Relaxed structures: Fm-3m ErAs(100) on Fm-3m Cu(100)

5 cells of ErAs(100) on 13 of Cu(100), with [031] along [015]; the film is strained by +0.3% and +0.3% in the plane and +0.2% along its normal. The learned potential PET-MAD placed the film on the substrate, for up to three pairs of terminations. DFT then relaxed up to 6 Å on each side of the interface, with the rest of the substrate held and the rest of the film rigid, and the same atoms of each slab alone.

The interface (25 As, 91 Cu and 25 Er atoms), relaxed in r2SCAN+rVV10:
141
Lattice="-7.5718 -5.0479 0 5.0479 -7.5718 0 0 0 38.4" pbc="T T F"
Cu -2.524 -10.097 6.906
Cu 0 -10.097 6.906
Cu -5.048 -7.573 6.906
Cu -2.524 -7.573 6.906
Cu 0 -7.573 6.906
Cu 2.524 -7.573 6.906
Cu -5.048 -5.049 6.906
Cu -2.524 -5.049 6.906
Cu 0 -5.049 6.906
Cu 2.524 -5.049 6.906
Cu -2.524 -2.525 6.906
Cu 0 -2.525 6.906
Cu 0 -0.001 6.906
Cu -1.263 -11.359 8.624
Cu -3.787 -8.835 8.624
Cu -1.263 -8.835 8.624
Cu 1.261 -8.835 8.624
Cu -6.31 -6.311 8.624
Cu -3.787 -6.311 8.624
Cu -1.263 -6.311 8.624
Cu 1.261 -6.311 8.624
Cu 3.785 -6.311 8.624
Cu -3.787 -3.787 8.624
Cu -1.263 -3.787 8.624
Cu 1.261 -3.787 8.624
Cu -1.263 -1.263 8.624
Cu -2.523 -10.095 10.402
Cu 0.001 -10.095 10.402
Cu -5.047 -7.571 10.402
Cu -2.523 -7.571 10.402
Cu 0.001 -7.571 10.402
Cu 2.525 -7.571 10.402
Cu -7.571 -5.047 10.402
Cu -5.047 -5.047 10.402
Cu -2.523 -5.047 10.402
Cu 0.001 -5.047 10.402
Cu 2.525 -5.047 10.402
Cu -2.523 -2.523 10.402
Cu 0.001 -2.523 10.402
Cu -1.262 -11.358 12.156
Cu -3.786 -8.834 12.156
Cu -1.262 -8.834 12.156
Cu 1.262 -8.834 12.156
Cu -6.31 -6.31 12.156
Cu -3.786 -6.31 12.156
Cu -1.262 -6.31 12.156
Cu 1.262 -6.31 12.156
Cu 3.786 -6.31 12.156
Cu -3.786 -3.786 12.156
Cu -1.262 -3.786 12.156
Cu 1.262 -3.786 12.156
Cu -1.262 -1.262 12.156
Cu -2.519 -12.609 13.942
Cu -2.521 -10.103 13.948
Cu -0.012 -10.098 13.945
Cu -5.036 -7.568 13.928
Cu -2.533 -7.583 13.927
Cu -0.006 -7.584 13.937
Cu 2.533 -7.576 13.931
Cu 0.007 -5.051 13.914
Cu 2.542 -5.057 13.942
Cu -5.06 -5.043 13.939
Cu -2.537 -5.046 13.935
Cu -2.532 -2.509 13.924
Cu 0.008 -2.507 13.938
Cu -1.269 -3.763 15.649
Cu -1.271 -11.351 15.719
Cu -3.764 -8.866 15.717
Cu 1.231 -8.839 15.706
Cu -3.806 -6.289 15.712
Cu -1.287 -6.327 15.662
Cu 1.288 -6.338 15.678
Cu -3.791 -3.785 15.732
Cu 1.292 -3.77 15.672
Cu -1.234 -1.23 15.709
Cu -1.274 -8.83 15.777
Cu -6.301 -6.315 15.758
Cu 3.784 -6.323 15.793
Cu -0.002 -5.042 17.219
Cu -5.029 -7.636 17.45
Cu -2.557 -7.498 17.441
Cu -2.475 -2.514 17.36
Cu 0.011 -10.055 17.537
Cu 2.457 -7.622 17.501
Cu -5.007 -5.032 17.507
Cu 0.025 -0.042 17.54
Cu -2.554 -10.097 17.58
Cu -0.041 -7.504 17.556
Cu 2.47 -5.092 17.565
Cu -2.464 -5.005 17.558
Cu 0.018 -2.575 17.565
As -1.112 -11.27 19.51
As -4.6 -9.187 19.773
As 0.968 -7.729 19.795
As -2.62 -5.742 19.858
Er 0.166 -4.926 19.899
Er -3.353 -2.973 19.938
As -0.62 -2.134 19.856
Er -1.79 -8.47 19.952
Er 3.681 -6.909 19.964
Er -5.427 -6.468 19.963
Er -4.63 -9.23 22.725
As -1.839 -8.486 22.726
Er 0.928 -7.713 22.723
As 3.712 -6.948 22.732
As -5.388 -6.445 22.734
Er -2.602 -5.695 22.728
As 0.174 -4.94 22.718
As -3.376 -2.927 22.723
Er -0.585 -2.169 22.73
Er -1.089 -11.249 22.753
As -1.09 -11.249 25.576
As -4.624 -9.23 25.576
Er -1.847 -8.473 25.576
As 0.929 -7.716 25.576
Er 3.705 -6.959 25.576
Er -5.381 -6.454 25.576
As -2.604 -5.697 25.576
Er 0.172 -4.94 25.576
Er -3.362 -2.92 25.576
As -0.585 -2.163 25.576
Er -1.092 -11.247 28.496
Er -4.625 -9.228 28.496
As -1.851 -8.469 28.464
Er 0.927 -7.713 28.496
As 3.702 -6.954 28.464
As -5.384 -6.45 28.464
Er -2.606 -5.694 28.496
As 0.169 -4.935 28.464
As -3.365 -2.916 28.464
Er -0.587 -2.161 28.496
Er -1.852 -8.469 31.295
Er 3.701 -6.954 31.295
Er -5.386 -6.45 31.295
Er 0.167 -4.935 31.295
Er -3.366 -2.916 31.295
As -1.093 -11.245 31.443
As -4.627 -9.226 31.443
As 0.926 -7.711 31.443
As -2.608 -5.692 31.443
As -0.588 -2.159 31.443

The strained slab of Fm-3m ErAs(100) alone (25 As and 25 Er atoms), relaxed in r2SCAN+rVV10:
50
Lattice="-7.5718 -5.0479 0 5.0479 -7.5718 0 0 0 25.6" pbc="T T F"
As -1.084 -11.25 7.016
As -4.617 -9.231 7.016
As 0.936 -7.717 7.016
As -2.598 -5.697 7.016
As -0.579 -2.164 7.016
Er -1.841 -8.474 7.179
Er 3.712 -6.959 7.179
Er -5.374 -6.454 7.179
Er 0.178 -4.94 7.179
Er -3.355 -2.921 7.179
Er -1.083 -11.25 9.924
Er -4.617 -9.231 9.924
Er 0.936 -7.717 9.924
Er -2.598 -5.698 9.924
Er -0.579 -2.164 9.924
As -1.841 -8.474 9.955
As 3.712 -6.959 9.955
As -5.374 -6.455 9.955
As 0.178 -4.94 9.955
As -3.355 -2.921 9.955
As -1.083 -11.251 12.8
As -4.617 -9.232 12.8
Er -1.84 -8.474 12.8
As 0.936 -7.717 12.8
Er 3.712 -6.96 12.8
Er -5.374 -6.455 12.8
As -2.597 -5.698 12.8
Er 0.179 -4.941 12.8
Er -3.355 -2.922 12.8
As -0.578 -2.164 12.8
Er -1.085 -11.248 15.72
Er -4.618 -9.229 15.72
As -1.844 -8.47 15.688
Er 0.934 -7.714 15.72
As 3.709 -6.956 15.688
As -5.377 -6.451 15.688
Er -2.599 -5.695 15.72
As 0.176 -4.936 15.688
As -3.358 -2.917 15.688
Er -0.58 -2.162 15.72
Er -1.845 -8.47 18.519
Er 3.708 -6.956 18.519
Er -5.379 -6.451 18.519
Er 0.174 -4.936 18.519
Er -3.36 -2.917 18.519
As -1.086 -11.246 18.667
As -4.62 -9.227 18.667
As 0.933 -7.713 18.667
As -2.601 -5.693 18.667
As -0.582 -2.16 18.667
